Relaxed structures: amorphous SiO2/HfO2 with an oxide layer of 75% Ra and 25% Ca

Each slab has the added oxide between SiO2 below and HfO2 above. Learned potentials melted, quenched and relaxed it. DFT then relaxed only its middle, for up to 12 steps.

A slab (Ca2Hf24O104Ra6Si24), relaxed in r2SCAN:
160
Lattice="10.5 0 0 0 10.5 0 0 0 30" pbc="T T F"
O 10.183 8.895 5.301
O 0.717 1.18 5.524
O 9.416 6.224 5.572
O 10.373 3.712 5.65
O 7.665 4.291 5.922
O 4.187 0.811 6.019
Si 0.645 10.102 5.996
O 5.076 3.48 6.064
Si 9.2 7.764 6.067
O 7.568 8.087 6.121
O 2.51 2.918 6.201
Si 9.216 4.729 6.226
O 2.205 9.547 6.152
Si 0.905 2.618 6.327
O 4.89 8.663 6.474
Si 3.995 2.358 6.593
O 5.842 6.102 6.631
Si 6.223 4.49 6.67
Si 3.746 9.859 6.693
Si 6.169 7.696 6.93
O 10.27 10.38 7.33
O 9.73 7.758 7.602
O 0.59 2.769 7.947
O 9.373 4.705 7.856
O 4.166 2.169 8.213
O 6.368 3.982 8.198
O 8.122 1.838 8.345
Si 9.988 9.17 8.343
O 3.679 10.112 8.313
O 6.127 0.39 8.495
O 6.428 7.874 8.553
Si 10.389 3.931 8.869
Si 7.664 0.396 9.039
Si 4.596 0.791 8.976
O 0.977 9.071 8.964
O 8.571 9.499 9.02
O 1.143 4.724 9.508
Si 5.593 4.459 9.619
O 3.945 4.485 9.696
Si 7.889 2.648 9.788
O 2.59 6.829 9.803
O 9.327 3.381 10.029
O 5.956 5.93 10.146
Si 6.119 7.543 10.104
Si 1.762 8.194 10.183
Si 2.53 5.225 10.254
O 6.562 3.371 10.447
O 4.414 0.702 10.537
O 4.882 8.486 10.467
O 7.867 1.133 10.562
O 2.592 9.324 10.989
O 0.664 7.61 11.229
O 7.285 7.861 11.155
Si 4.172 9.725 11.277
Ca 10.232 1.187 11.549
O 9.284 9.379 11.774
O 0.99 2.831 11.887
O 2.452 4.983 11.857
Si 10.351 8.29 12.437
Si 8.011 8.466 12.474
O 4.686 9.919 12.718
Si 1.872 3.729 12.843
O 9.156 7.348 13.026
O 3.179 2.896 13.438
O 0.781 9.026 13.523
O 9.795 0.819 13.597
O 7.228 9.105 13.661
Ra 6.821 1.337 13.872
O 1.917 0.674 14.206
O 1.108 4.308 14.203
Si 0.432 10.498 14.334
Si 3.011 1.812 14.684
Ra 3.56 8.821 14.699
O 4.359 1.093 15.121
Si 0.938 3.687 15.765
O 0.081 10.057 15.828
O 2.271 2.7 15.853
O 10.115 2.771 15.961
O 6.317 2.808 16.231
O 4.489 6.953 16.24
O 7.851 0.621 16.292
Ra 7.913 8.488 16.399
O 0.967 4.804 16.939
Ra 4.266 4.351 16.968
Hf 9.655 1.065 17.134
Hf 5.871 1.105 17.182
O 2.915 9.305 17.279
O 5.682 9.46 17.253
Ra 8.184 4.387 17.49
Ca 0.795 8.651 17.66
O 4.031 1.494 17.929
Hf 4.481 7.928 17.903
O 1.027 0.713 18.223
O 9.351 9.883 18.165
O 10.069 7.05 18.487
Hf 2.884 0.159 18.728
O 2.578 6.885 18.817
O 5.939 6.88 18.842
O 9.441 2.11 18.922
O 6.544 1.331 18.969
O 2.717 4.003 18.977
O 6.034 4.104 19.032
Hf 1.154 5.255 19.07
O 9.666 4.911 19.612
O 3.985 9.146 19.696
Hf 10.222 0.104 19.949
O 1.405 9.392 19.965
Hf 6.017 5.577 20.444
Hf 9.544 7.118 20.416
Hf 6.236 2.57 20.527
O 9.17 9.031 20.512
Ra 6.565 9.411 20.491
Hf 2.699 7.856 20.63
Hf 9.574 3.166 20.73
Hf 2.975 3.177 20.787
O 1.053 3.993 20.797
O 4.237 1.511 20.945
O 7.642 3.981 20.929
O 0.965 6.68 20.991
O 0.644 1.453 21.124
O 4.661 4.105 21.111
O 7.708 6.641 21.074
O 4.353 6.731 21.133
O 7.971 1.389 21.168
O 2.611 2.668 22.779
O 6.11 2.665 22.779
O 9.616 2.67 22.78
O 2.609 7.918 22.777
O 6.114 7.914 22.775
O 9.621 7.92 22.778
O 2.612 0.141 22.978
O 6.111 0.138 22.973
O 9.613 0.141 22.977
O 2.607 5.39 22.975
O 6.109 5.388 22.972
O 9.611 5.391 22.972
Hf 0.862 1.256 23.265
Hf 4.36 1.254 23.264
Hf 7.86 1.252 23.264
Hf 0.86 6.507 23.261
Hf 4.358 6.502 23.257
Hf 7.859 6.503 23.259
Hf 2.607 3.917 24.364
Hf 6.107 3.916 24.364
Hf 9.61 3.919 24.364
Hf 2.611 9.166 24.364
Hf 6.111 9.164 24.362
Hf 9.613 9.168 24.366
O 0.86 2.626 24.737
O 4.359 2.621 24.737
O 7.856 2.621 24.735
O 0.861 7.874 24.738
O 4.362 7.869 24.731
O 7.861 7.871 24.731
O 0.856 5.068 24.791
O 4.359 5.062 24.785
O 7.859 5.064 24.786
O 0.863 10.316 24.794
O 4.362 10.311 24.789
O 7.859 10.313 24.79

A slab (Ca2Hf24O104Ra6Si24), relaxed in r2SCAN:
160
Lattice="10.5 0 0 0 10.5 0 0 0 30" pbc="T T F"
O 1.71 0.561 5.415
O 2.025 3.406 5.542
O 2.77 6.049 5.804
O 9.518 6.581 5.794
O 8.828 3.955 5.853
O 4.935 7.755 5.917
O 2.35 8.626 5.922
O 10.242 9.147 5.888
Si 1.447 2 6.135
O 10.325 1.927 6.258
Si 1.227 9.735 6.258
O 7.623 1.511 6.363
Si 3.375 7.465 6.373
Si 2.111 4.739 6.518
O 7.717 8.217 6.469
Si 8.882 2.516 6.63
Si 9.522 5.212 6.637
Si 9.323 7.994 6.577
Si 6.15 8.318 6.889
O 0.576 4.932 7.016
O 5.924 9.937 6.981
Si 6.875 0.625 7.529
O 2.175 1.933 7.593
O 3.033 4.495 7.814
O 1.116 10.161 7.847
O 8.635 5.38 8.004
O 3.365 7.484 7.998
O 9.944 7.774 8.083
O 8.842 2.826 8.228
O 5.944 7.46 8.269
O 8.086 10.448 8.374
O 5.98 1.523 8.521
Si 1.67 0.915 8.745
Si 8.258 4.146 8.98
Si 4.543 7.228 9.087
O 6.67 3.954 9.203
Si 3.345 4.447 9.377
O 0.502 1.778 9.469
Si 5.753 2.693 9.587
O 4.229 3.124 9.632
O 4.313 5.714 9.638
Si 10.12 7.824 9.707
O 2.76 0.52 9.846
Si 8.362 10.383 9.999
O 9.441 9.241 10.228
O 9.183 3.886 10.297
O 1.045 7.603 10.299
O 2.089 4.283 10.399
O 9.075 6.685 10.372
Si 9.95 2.446 10.49
O 4.663 8.047 10.492
O 8.863 1.269 10.716
O 6.961 10.146 10.821
O 6.152 2.201 11.075
Si 2.988 0.645 11.464
O 6.734 6.674 11.621
O 4.54 0.265 11.721
Si 6.077 0.689 11.7
O 0.334 2.752 11.844
Si 1.802 3.534 11.845
Si 8.365 6.56 11.78
O 2.85 2.247 11.941
Si 5.222 7.341 11.87
O 2.002 10.238 12.308
O 4.228 6.286 12.497
O 8.717 5.221 12.671
Ra 1.774 7.467 12.754
O 8.729 7.779 12.837
O 5.557 8.469 13.044
O 1.979 4.52 13.07
O 6.598 0.898 13.213
Ca 0.628 0.959 13.555
Ra 4.617 3.955 13.596
O 7.492 3.285 13.931
Hf 7.141 7.813 13.968
Si 8.066 4.807 14.124
O 9.052 1.009 14.234
Si 7.617 1.663 14.235
O 6.813 5.881 14.318
O 1.817 2.185 14.924
O 8.948 5.013 15.445
O 10.453 7.191 15.642
O 7.031 1.354 15.709
O 2.727 7.741 15.696
O 7.608 8.284 15.819
O 0.679 10.135 15.771
Ra 1.378 4.666 16.002
O 3.944 0.76 16.169
Ca 8.878 10.347 16.335
Hf 1.926 1.074 16.491
O 5.412 3.721 16.52
Hf 8.893 6.759 16.688
Hf 1.243 8.34 16.741
Hf 5.429 1.716 16.898
Ra 4.851 8.566 16.936
O 1.265 2.509 17.622
O 9.745 8.323 17.931
O 2.321 9.844 17.956
O 6.239 0.293 18.117
O 9.576 5.615 18.137
O 6.456 6.234 18.148
O 9.584 0.597 18.246
O 1.513 6.894 18.231
O 3.446 4.983 18.253
Hf 5.399 4.41 18.396
O 4.613 2.374 18.69
O 6.838 3.086 19.232
Ra 9.391 3.076 19.43
O 3.854 8.031 19.502
Hf 2.869 6.304 19.625
Hf 10.148 6.833 19.669
Hf 9.671 9.867 19.673
Hf 6.146 1.257 19.843
Ra 2.417 2.807 19.864
Hf 2.613 9.588 19.894
Hf 6.786 6.864 20.031
O 8.337 8.124 19.964
O 0.859 8.406 20.178
O 4.82 5.527 20.346
O 4.368 0.236 20.413
O 1.007 0.363 20.396
O 7.988 0.386 20.423
O 1.075 5.453 20.402
O 8.127 5.556 20.441
O 2.796 1.598 22.07
O 6.296 1.605 22.076
O 9.79 1.602 22.065
O 2.805 6.847 22.066
O 9.795 6.848 22.061
O 6.311 6.853 22.07
O 2.801 4.319 22.266
O 6.3 4.326 22.273
O 9.8 4.32 22.262
O 2.803 9.571 22.258
O 6.301 9.575 22.265
O 9.798 9.574 22.255
Hf 1.049 0.187 22.544
Hf 8.049 0.194 22.55
Hf 1.05 5.433 22.548
Hf 4.551 0.19 22.556
Hf 4.551 5.438 22.555
Hf 8.053 5.441 22.552
Hf 2.803 8.101 23.648
Hf 9.801 8.102 23.644
Hf 2.797 2.849 23.658
Hf 9.797 2.849 23.654
Hf 6.298 2.855 23.662
Hf 6.306 8.103 23.654
O 1.042 1.553 24.019
O 4.544 1.556 24.032
O 8.049 1.56 24.028
O 1.051 6.805 24.014
O 4.556 6.806 24.025
O 8.061 6.809 24.027
O 1.048 3.996 24.082
O 4.545 3.999 24.086
O 8.05 4.004 24.083
O 1.052 9.247 24.069
O 4.551 9.247 24.078
O 8.054 9.253 24.076

A slab (Ca2Hf24O104Ra6Si24), relaxed in r2SCAN:
160
Lattice="10.5 0 0 0 10.5 0 0 0 30" pbc="T T F"
O 8.546 9.016 5.283
O 9.991 1.163 5.48
O 8.214 6.169 5.512
O 1.482 3.083 5.908
O 9.409 3.753 5.925
Si 7.879 7.685 6.046
Si 9.007 10.452 6.034
O 6.736 4.058 6.109
O 2.165 5.665 6.192
O 6.249 7.796 6.201
O 7.59 0.715 6.251
Si 10.462 2.546 6.269
Si 8.198 4.75 6.355
O 4.088 3.887 6.529
O 3.49 7.952 6.495
Si 2.477 4.132 6.676
O 5.176 10.099 6.718
Si 4.969 8.501 6.939
Si 2.273 7.023 7.09
O 0.841 7.789 7.139
Si 5.566 3.624 7.157
Si 6.334 0.602 7.269
O 9.816 9.944 7.359
O 5.664 2.043 7.47
O 8.616 7.689 7.484
O 10.492 2.224 7.851
Si 10.016 8.405 7.86
O 8.33 4.993 7.972
O 2.137 4.033 8.261
O 4.992 8.235 8.528
O 6.987 0.029 8.634
O 2.646 1.372 8.645
O 5.89 4.426 8.556
O 2.608 6.528 8.615
Si 0.999 1.511 8.919
Si 7.31 4.896 9.236
Si 2.25 5.181 9.404
O 9.373 8.754 9.399
O 0.581 0.072 9.549
O 6.821 6.395 9.684
Si 8.077 9.778 9.721
Si 5.858 7.699 9.846
Si 2.846 1.495 10.299
O 0.912 5.53 10.253
O 1.354 2.323 10.369
O 3.45 4.798 10.379
O 6.888 8.841 10.372
O 7.836 4.007 10.478
O 1.212 8.168 10.625
O 8.382 0.365 10.84
O 2.743 0 10.896
Si 1.216 9.784 10.902
O 3.972 2.339 11.074
O 4.787 7.575 11.051
Si 0.879 6.745 11.358
Si 4.063 3.913 11.56
O 5.589 4.295 11.749
Si 7.156 4.02 12.009
Ca 6.551 0.054 12.124
O 9.999 6.658 12.185
O 0.533 10.107 12.285
Ra 9.999 2.025 12.382
O 2.088 6.542 12.409
Si 4.896 7.896 12.657
O 7.321 2.627 12.795
O 7.766 5.3 12.78
O 3.268 4.233 12.948
O 6.288 8.515 13.111
O 3.739 9.027 13.067
Si 9.28 5.68 13.363
O 4.515 6.501 13.415
Si 3.05 5.791 13.479
O 10.053 4.315 13.643
O 5.222 0.663 13.843
Si 4.157 10.044 14.298
Ra 0.644 8.515 14.475
O 9.134 6.582 14.679
Ca 6.239 2.34 14.872
O 2.418 6.022 14.914
O 2.854 0.255 15.054
O 4.632 9.091 15.547
Ra 7.004 7.811 15.743
O 9.314 9.579 15.988
O 7.747 1.599 16.433
Ra 9.473 4.328 16.591
O 2.224 8.406 16.842
O 5.648 3.198 16.854
Hf 2.808 6.479 16.878
Hf 3.353 10.064 16.888
O 4.661 5.919 17.02
Hf 9.25 0.497 17.247
O 1.363 5.238 17.342
O 0.194 1.922 17.397
O 5.068 0.248 17.64
O 7.352 5.855 17.68
Hf 6.382 1.716 18.074
Hf 5.837 4.747 18.146
O 2.421 10.49 18.683
O 7.863 0.238 18.814
O 7.483 3.299 18.832
O 10.429 10.313 18.867
O 2.728 6.885 18.976
O 2.216 3.405 19.055
O 0.15 7.059 19.053
Hf 1.238 1.621 19.165
Hf 1.183 5.314 19.33
O 5.012 2.431 19.511
O 9.95 4.459 19.635
Hf 1.087 8.687 19.56
O 4.741 5.085 19.891
Ra 8.146 7.07 19.939
O 5.451 7.907 20.336
Hf 9.101 0.185 20.54
O 10.168 1.836 20.459
Hf 3.595 3.377 20.547
Ra 4.684 10.387 20.459
Hf 8.517 3.392 20.565
Hf 3.901 6.838 20.637
O 10.068 8.941 20.856
O 2.458 1.693 20.987
O 2.46 8.463 21.033
O 7.614 1.532 21.138
O 2.368 5.12 21.069
O 7.504 4.939 21.162
O 3.571 3.33 22.743
O 3.573 6.829 22.742
O 8.824 6.827 22.749
O 3.573 10.326 22.741
O 8.822 3.332 22.75
O 8.825 10.329 22.75
O 1.044 3.333 22.938
O 6.296 3.335 22.941
O 1.046 6.832 22.94
O 6.298 6.835 22.943
O 1.045 10.334 22.941
O 6.297 10.336 22.941
Hf 2.159 1.584 23.226
Hf 7.411 1.584 23.233
Hf 2.16 5.083 23.226
Hf 7.412 5.084 23.235
Hf 2.161 8.583 23.227
Hf 7.413 8.584 23.234
Hf 4.824 3.333 24.327
Hf 10.077 3.333 24.332
Hf 4.824 6.833 24.328
Hf 10.077 6.832 24.332
Hf 4.824 10.332 24.327
Hf 10.077 10.333 24.333
O 3.53 1.581 24.697
O 8.781 1.584 24.706
O 3.531 5.084 24.698
O 8.782 5.085 24.708
O 3.531 8.581 24.699
O 8.783 8.58 24.707
O 0.722 1.584 24.754
O 5.97 1.583 24.754
O 0.724 5.082 24.753
O 5.971 5.083 24.755
O 0.723 8.584 24.753
O 5.971 8.585 24.754

A slab (Ca2Hf24O104Ra6Si24), relaxed in r2SCAN:
160
Lattice="10.5 0 0 0 10.5 0 0 0 30" pbc="T T F"
O 1.194 2.421 5.295
O 9.444 0.815 5.654
O 3.773 2.955 5.72
O 1.853 4.984 5.677
O 1.628 7.661 5.772
O 5.391 8.342 5.928
Si 2.246 3.444 6.012
O 3.962 6.274 5.999
O 7.312 9.922 5.953
O 5.031 0.62 6.069
Si 0.433 1.247 6.116
O 1.341 10.381 6.073
O 9.752 8.802 6.243
Si 2.404 6.354 6.367
O 6.418 5.698 6.5
Si 0.856 8.887 6.511
Si 5.823 9.786 6.542
Si 8.786 10.09 6.506
Si 4.861 2.137 6.627
O 6.269 3.005 6.639
Si 5.295 6.881 6.642
Si 6.443 4.4 7.492
O 0.125 1.775 7.62
O 2.088 3.343 7.611
O 2.34 6.485 7.996
O 1.108 8.76 8.108
O 8.699 10.322 8.121
O 4.353 1.982 8.178
O 5.27 7.155 8.244
O 5.719 9.681 8.171
O 5.158 4.375 8.487
O 7.704 4.504 8.523
Si 0.986 2.712 8.6
Si 1.553 7.498 9.01
Si 5.941 8.342 9.1
O 0.121 3.906 9.247
Si 4.606 3.081 9.337
O 7.52 8.313 9.407
O 0.35 6.63 9.61
Si 8.328 9.744 9.596
O 1.352 1.623 9.731
O 3.255 3.529 10.097
Si 7.951 4.375 10.156
O 2.463 8.086 10.2
Si 0.217 5.162 10.267
O 7.39 0.301 10.403
O 5.63 2.37 10.36
O 8.161 2.812 10.493
O 5.13 8.593 10.473
O 9.574 9.326 10.55
O 9.204 5.18 10.826
Si 7.007 1.786 11.03
O 6.733 4.985 11.044
O 2.556 0.041 11.345
Si 1.42 1.219 11.276
O 1.455 4.975 11.311
O 4.435 6.083 11.405
Si 2.347 8.972 11.537
Si 2.616 3.819 11.572
Si 4.752 7.634 11.697
O 0.107 0.634 12.005
O 1.818 2.51 12.11
Si 10.044 9.598 12.101
Si 5.84 5.609 12.22
O 0.945 8.652 12.304
O 6.121 7.283 12.539
O 3.547 8.399 12.505
O 6.93 1.71 12.61
O 3.835 3.965 12.571
O 9.085 9.351 13.306
O 5.922 4.918 13.651
Ra 6.6 9.884 13.723
O 1.813 4.514 14.114
Ca 1.735 7.084 14.153
Hf 3.946 4.473 14.492
O 3.803 6.406 14.763
Ra 7.623 3.263 14.905
O 4.961 3.124 15.637
Si 1.303 4.409 15.635
O 1.303 8.576 15.829
O 7.64 0.777 15.889
O 0.648 5.88 15.947
O 0.275 3.273 16.166
O 5.444 9.404 16.21
O 2.734 4.252 16.412
Ra 10.078 0.189 16.533
Ca 4.797 7.095 16.574
Hf 6.544 0.058 17.364
O 8.421 4.288 17.401
Hf 1.151 7.325 17.355
Hf 4.247 3.329 17.535
Ra 3.147 10.113 17.485
O 5.037 5.145 17.772
O 2.983 7.309 17.798
O 5.5 1.707 18.108
Hf 10.12 3.914 18.063
O 2.591 2.15 18.194
O 8.084 9.522 18.158
O 0.554 8.93 18.493
O 0.479 5.721 18.679
O 10.458 2.067 18.863
O 5.624 9.394 18.948
Ra 7.085 5.522 19.328
O 7.742 1.914 19.592
O 4.197 3.398 19.76
O 2.869 9.041 20.059
Hf 7.759 9.157 20.096
Hf 2.494 2.258 20.159
O 9.412 4.139 20.162
Ra 3.559 5.954 20.238
Hf 5.823 2.13 20.294
O 9.065 7.47 20.277
Hf 0.767 9.239 20.422
O 4.057 0.927 20.528
Hf 9.423 1.924 20.515
O 9.377 10.342 20.524
Hf 10.265 5.924 20.582
Hf 4.678 9.511 20.659
O 6.34 7.827 20.917
O 6.529 0.213 21.046
O 1.329 0.648 20.952
O 1.583 3.925 20.953
O 1.227 7.303 21.034
O 6.524 3.806 21.083
O 5.219 2.191 22.646
O 10.469 2.193 22.644
O 5.217 5.694 22.645
O 10.467 5.694 22.643
O 5.217 9.192 22.643
O 10.468 9.195 22.643
O 2.497 2.186 22.84
O 7.746 2.187 22.841
O 2.496 5.684 22.84
O 7.746 5.685 22.842
O 2.496 9.186 22.84
O 7.746 9.186 22.84
Hf 1.383 0.436 23.129
Hf 6.633 0.435 23.128
Hf 1.383 3.936 23.128
Hf 6.633 3.937 23.13
Hf 1.384 7.436 23.126
Hf 6.633 7.436 23.128
Hf 3.969 2.185 24.23
Hf 9.22 2.186 24.23
Hf 3.968 5.685 24.229
Hf 9.22 5.686 24.228
Hf 3.969 9.184 24.228
Hf 9.219 9.185 24.229
O 0.015 0.44 24.602
O 5.265 0.437 24.6
O 0.015 3.941 24.599
O 5.264 3.94 24.601
O 0.015 7.441 24.599
O 5.264 7.44 24.602
O 2.824 0.435 24.654
O 8.074 0.436 24.653
O 2.823 3.934 24.655
O 8.074 3.936 24.657
O 2.824 7.434 24.652
O 8.075 7.435 24.654

A slab (Ca2Hf24O104Ra6Si24), relaxed in r2SCAN:
160
Lattice="10.5 0 0 0 10.5 0 0 0 30" pbc="T T F"
O 4.05 3.231 5.359
O 6.595 4.036 5.432
O 1.349 4.02 5.612
O 7.47 6.649 5.622
O 6.12 1.372 5.769
O 3.249 5.728 5.842
O 5.039 7.69 5.777
Si 5.555 2.891 5.944
O 9.084 4.483 6.031
O 6.96 9.418 5.979
Si 2.902 4.169 6.092
Si 7.578 5.099 6.196
Si 6.583 7.89 6.259
O 8.576 0.774 6.451
Si 0.034 3.964 6.596
Si 3.808 7.034 6.606
Si 7.029 0.372 6.705
O 2.605 8.134 6.716
O 0.534 10.145 6.948
O 0.008 2.388 6.984
Si 9.966 0.881 7.261
O 5.448 2.96 7.551
Si 1.488 8.949 7.602
O 2.979 3.756 7.683
O 6.995 5.216 7.732
O 0.316 5.029 7.788
O 6.71 7.757 7.883
O 4.504 6.445 7.98
O 0.514 7.755 8.158
O 6.599 0.377 8.329
Si 6.077 6.374 8.45
Si 4.164 3.02 8.507
O 2.411 9.719 8.688
O 9.461 0.794 8.79
Si 0.559 6.25 8.799
O 3.743 1.508 8.916
Si 7.956 0.322 9.393
O 2.006 6.066 9.553
Si 2.729 0.526 9.664
O 9.857 6.159 9.88
O 4.53 3.56 9.987
O 6.114 6.289 10.016
O 7.847 9.328 10.099
O 1.518 1.529 10.155
O 10.383 3.716 10.577
O 7.789 1.05 10.865
Si 9.546 5.043 11.034
O 3.461 10.425 10.975
O 7.975 4.707 11.131
Si 2.387 5.646 11.06
Si 1.051 2.744 11.191
O 2.314 3.973 11.176
Si 5.276 6.672 11.302
O 4.528 8.058 11.283
O 4.06 5.514 11.428
Si 4.273 3.729 11.601
Si 7.549 10.04 11.591
Si 4.421 9.572 11.959
O 5.958 10.103 12.02
O 5.81 3.783 12.134
O 1.92 6.595 12.2
Si 7.019 4.772 12.449
O 9.925 5.708 12.454
O 6.295 6.365 12.503
O 0.761 2.236 12.628
O 8.413 9.415 12.762
O 3.711 2.875 12.898
O 3.819 9.484 13.417
Ca 8.328 7.197 13.599
O 7.716 4.781 13.831
Ra 0.656 10.377 13.805
Hf 0.836 5.745 13.939
O 2.565 4.788 14.293
Si 3.222 3.313 14.447
Ca 3.358 7.587 14.453
O 1.154 7.55 14.609
O 2.316 2.147 15.134
Ra 5.82 0.825 15.214
O 4.513 3.475 15.429
O 10.26 5.336 15.438
O 7.726 7.386 15.639
O 8.379 1.27 15.765
Ra 8.285 3.886 16.177
O 9.993 9.718 16.194
O 2.957 10.154 16.226
O 4.426 7.613 16.391
Si 9.289 0.506 16.845
Hf 2.09 1.325 17.015
Hf 6.404 7.405 16.964
Ra 10.416 7.366 17.051
O 5.902 9.499 17.296
O 0.122 1.415 17.357
Hf 4.634 4.053 17.437
O 6.029 5.507 17.375
O 6.08 2.548 17.521
Hf 3.74 9.044 17.704
O 2.951 2.798 17.967
O 8.393 0.259 18.254
O 3.309 5.206 18.419
O 2.321 7.869 18.539
O 2.86 0.266 18.688
O 7.531 7.778 18.73
O 8.226 3.997 18.846
Hf 6.803 9.815 19.146
Hf 6.668 2.759 19.423
O 4.835 9.081 19.562
O 5.039 3.79 19.662
O 0.629 3.557 19.842
Hf 2.595 3.932 19.806
O 5.797 0.935 19.92
O 10.411 8.67 19.93
O 10.333 6.181 20.043
Ra 0.003 0.802 20.246
Hf 1.554 7.566 20.305
Hf 3.853 0.345 20.438
Hf 9.35 4.294 20.414
Ra 5.2 6.402 20.363
Hf 8.81 7.561 20.407
O 2.831 2.103 20.853
O 8.132 2.516 20.911
O 2.5 5.786 20.91
O 7.752 9.257 20.895
O 7.904 5.803 20.971
O 2.51 9.308 20.992
O 3.986 0.548 22.596
O 9.234 0.549 22.589
O 3.983 4.045 22.597
O 9.232 4.046 22.591
O 3.981 7.543 22.59
O 9.23 7.544 22.585
O 1.456 0.548 22.79
O 6.703 0.544 22.787
O 1.453 4.046 22.791
O 6.702 4.043 22.789
O 1.449 7.546 22.779
O 6.7 7.545 22.779
Hf 2.57 2.297 23.081
Hf 7.818 2.295 23.074
Hf 2.567 5.797 23.074
Hf 7.816 5.795 23.068
Hf 2.567 9.295 23.072
Hf 7.816 9.294 23.066
Hf 5.231 0.542 24.181
Hf 10.48 0.544 24.177
Hf 5.23 4.044 24.182
Hf 10.478 4.045 24.18
Hf 5.23 7.543 24.174
Hf 10.478 7.545 24.172
O 9.179 5.8 24.547
O 3.933 9.293 24.547
O 9.182 9.296 24.542
O 1.123 2.296 24.604
O 3.932 2.298 24.56
O 6.375 2.292 24.6
O 9.181 2.297 24.551
O 1.122 5.798 24.598
O 3.931 5.798 24.552
O 6.375 5.796 24.596
O 1.124 9.292 24.596
O 6.376 9.291 24.596

A slab (Ca2Hf24O104Ra6Si24), relaxed in r2SCAN:
160
Lattice="10.5 0 0 0 10.5 0 0 0 30" pbc="T T F"
O 5.556 5.339 5.434
O 2.915 6.08 5.46
O 3.831 10.454 5.473
O 4.749 7.971 5.554
O 6.627 9.704 5.577
O 1.243 9.675 5.708
Si 4.431 6.442 5.939
O 7.293 3.114 5.986
O 9.223 9.119 5.976
Si 5.069 9.499 6.013
O 1.045 4.351 6.094
O 0.517 7.113 6.093
Si 2.395 0.167 6.271
O 1.891 1.73 6.326
O 9.864 2.401 6.397
Si 6.113 4.17 6.432
Si 1.555 5.878 6.35
Si 0.204 8.68 6.484
Si 7.862 9.688 6.654
Si 0.844 2.901 6.831
O 4.822 3.277 6.904
Si 8.362 2.306 6.963
O 8.015 0.734 7.142
O 4.457 6.346 7.553
O 5.171 9.845 7.612
O 6.718 4.893 7.771
O 2.683 10.059 7.758
O 1.917 5.953 7.931
O 7.599 8.615 7.869
O 0.293 8.938 8.091
O 8.348 3.036 8.434
O 0.941 3.118 8.444
Si 4.509 2.993 8.484
Si 3.371 5.82 8.616
Si 4.021 10.445 8.594
O 3.85 1.557 8.683
Si 7.117 3.914 9.014
O 3.652 4.265 9.033
O 5.878 2.929 9.34
O 9.816 4.739 9.397
O 8.294 6.732 9.351
Si 7.683 8.203 9.399
Si 0.014 8.993 9.703
Si 0.537 3.78 9.848
O 3.754 6.891 9.859
O 4.134 9.671 9.993
O 6.234 8.142 10.117
O 8.899 9.061 10.079
O 0.613 10.373 10.242
Si 8.794 5.565 10.292
O 7.486 4.609 10.442
O 0.723 7.681 10.417
Si 4.631 8.14 10.523
O 1.419 4.978 10.595
O 0.245 2.528 10.806
Si 0.754 6.316 11.319
Si 0.83 1.056 11.351
O 2.382 1.255 11.636
O 9.61 6.05 11.609
O 4.474 8.328 12.092
Ca 4.271 0.336 12.197
O 0.083 0.81 12.746
O 1.538 6.458 12.721
O 6.269 1.16 13.081
O 0.209 4.249 13.576
Ca 1.753 2.473 13.683
O 3.93 2.082 13.769
Si 1.271 5.375 14.007
Ra 4.499 6.395 14.041
Si 5.509 2.238 14.058
Ra 8.597 1.179 14.221
O 6.282 3.685 14.212
O 2.65 4.615 14.401
Ra 8.763 5.439 14.928
O 0.726 6.323 15.183
O 5.717 1.649 15.668
O 0.884 2.036 15.806
O 6.434 6.684 15.821
O 6.808 9.906 16.185
Ra 1.411 8.57 16.413
Si 5.61 0.41 16.7
O 9.153 3.097 16.834
O 4.177 10.211 16.831
Ra 6.304 3.893 16.936
Si 10.29 1.893 16.953
O 3.3 6.63 16.992
O 8.906 7.292 16.958
Hf 7.056 8.096 16.977
O 9.713 0.374 17.075
Ra 2.379 4.019 17.113
O 5.785 1.065 18.238
O 0.347 2.231 18.499
O 5.607 8.345 18.469
O 2.886 1.652 18.614
O 7.975 5.205 18.646
O 0.1 5.269 18.714
Hf 4.037 7.015 18.749
O 2.87 8.843 18.742
O 5.137 5.314 18.751
O 0.105 8.682 18.784
O 8.048 8.777 18.767
Hf 3.92 0.063 18.958
O 8.261 1.745 18.959
Hf 9.253 6.933 19.004
Hf 9.202 3.584 19.099
Hf 9.199 10.42 19.11
O 2.448 3.707 20.112
O 2.485 6.812 20.088
Hf 1.585 1.877 20.197
Hf 6.652 1.735 20.297
Hf 6.462 5.185 20.285
Hf 6.62 8.668 20.324
Hf 1.461 8.759 20.271
Hf 1.288 5.24 20.383
O 7.754 6.947 20.423
O 2.511 0.043 20.545
O 7.76 3.546 20.518
O 0.019 0.087 20.599
O 7.74 10.428 20.589
O 5.214 10.475 20.616
O 5.341 3.361 20.718
O 10.455 3.473 20.739
O 5.214 7.056 20.75
O 10.481 7.018 20.752
O 1.134 1.739 22.389
O 6.384 1.739 22.387
O 1.136 5.239 22.391
O 6.385 5.24 22.388
O 1.138 8.734 22.393
O 6.386 8.737 22.389
O 3.858 1.747 22.582
O 9.107 1.738 22.581
O 3.856 5.249 22.584
O 9.108 5.242 22.585
O 3.858 8.744 22.584
O 9.11 8.738 22.584
Hf 4.973 3.498 22.87
Hf 10.223 3.49 22.871
Hf 4.975 6.996 22.873
Hf 10.227 6.99 22.876
Hf 4.973 10.495 22.87
Hf 10.223 10.489 22.871
Hf 2.387 1.745 23.973
Hf 7.635 1.738 23.971
Hf 2.387 5.246 23.976
Hf 7.638 5.239 23.974
Hf 2.39 8.743 23.977
Hf 7.639 8.738 23.974
O 1.091 3.495 24.346
O 6.341 3.493 24.345
O 6.346 6.991 24.347
O 1.092 10.495 24.346
O 6.34 10.493 24.345
O 3.534 3.497 24.397
O 8.783 3.487 24.394
O 1.096 6.99 24.352
O 3.539 6.997 24.403
O 8.788 6.991 24.401
O 3.533 10.497 24.395
O 8.783 10.489 24.395
